Relaxed surfaces of SnGeS2 (Pmc21)

Miller indices refer to the conventional cell with roughly a = 3.8 Å, b = 4.5 Å, c = 11.0 Å. A slab's termination, or an adsorbate's site, needn't be the most stable one. Unless it was free, the lattice is the bulk crystal's, which may come from another functional.

A (001) slab (2 Ge, 4 S and 2 Sn atoms), relaxed in r2SCAN with the first 4 atoms held:
8
Lattice="3.7718 0 0 0 4.5605 0 0 0 22.5809" pbc="T T F"
S 1.886 3.33 9.481
Sn 0 0.525 9.948
Ge 1.886 1.788 12.633
S 0 3.35 12.846
Ge 1.886 2.748 7.143
S 0 1.185 7.414
S 1.886 1.204 14.983
Sn 0 3.999 15.37

A (010) slab (6 Ge, 12 S and 6 Sn atoms), relaxed in r2SCAN:
24
Lattice="3.7718 0 0 0 10.9855 0 0 0 29.0112" pbc="T T F"
Sn 0 4.948 7.583
S 0 2.718 8.881
S 1.886 5.926 9.067
Ge 1.886 8.367 9.472
Ge 1.886 2.92 10.46
S 1.886 0.577 10.906
S 0 8.147 11.017
Sn 0 5.498 11.769
Sn 0 0.116 12.653
S 0 2.692 13.45
S 1.886 6.029 13.492
Ge 1.886 8.382 13.998
Ge 1.886 2.889 15.013
S 1.886 0.537 15.519
S 0 8.185 15.562
Sn 0 5.609 16.359
Sn 0 0.006 17.242
S 0 2.655 17.995
S 1.886 6.07 18.105
Ge 1.886 8.413 18.551
Ge 1.886 2.875 19.539
S 1.886 0.434 19.944
S 0 8.211 20.13
Sn 0 10.44 21.429

A (011) slab (6 Ge, 12 S and 6 Sn atoms), relaxed in r2SCAN with the first 10 atoms held:
24
Lattice="3.7718 0 0 0 11.8945 0 0 0 26.7785" pbc="T T F"
Ge 1.886 7.175 11.215
Sn 0 10.139 11.352
Ge 1.886 1.725 12.412
S 1.886 5.227 12.627
S 1.886 11.244 12.794
S 0 2.127 13.935
S 0 8.128 14.066
Sn 0 5.469 14.427
Ge 1.886 8.924 15.427
Sn 0 11.888 15.564
Sn 0 8.014 7.758
Ge 1.886 0.751 8.318
S 1.886 3.201 8.478
S 1.886 9.404 8.754
S 0 0.543 9.897
S 0 6.311 9.878
Sn 0 3.441 10.241
Ge 1.886 3.655 16.715
S 1.886 6.87 16.775
S 1.886 1.148 17.02
S 0 4.048 18.221
S 0 10.117 18.168
Sn 0 6.738 18.545
Ge 1.886 11.399 19

A (012) slab (6 Ge, 12 S and 6 Sn atoms), relaxed in r2SCAN with the first 8 atoms held:
24
Lattice="3.7718 0 0 0 14.2784 0 0 0 23.4626" pbc="T T F"
S 1.886 11.244 10.649
S 0 0.163 11.168
Sn 0 4.197 11.491
Ge 1.886 7.835 11.476
Ge 1.886 1.324 12.234
Sn 0 12.006 12.298
S 1.886 5.678 12.543
S 0 8.668 12.814
S 1.886 8.165 7.35
S 0 11.441 7.622
Ge 1.886 5.818 7.962
Sn 0 1.206 8.592
Ge 1.886 12.576 8.651
Sn 0 9.076 8.882
S 1.886 2.773 9.269
S 0 6.032 9.544
S 1.886 14.022 14.075
S 0 3.202 14.497
Ge 1.886 4.637 14.913
Ge 1.886 10.935 14.957
Sn 0 7.407 15.09
Sn 0 0.122 15.823
S 1.886 8.818 16.138
S 0 11.783 16.27
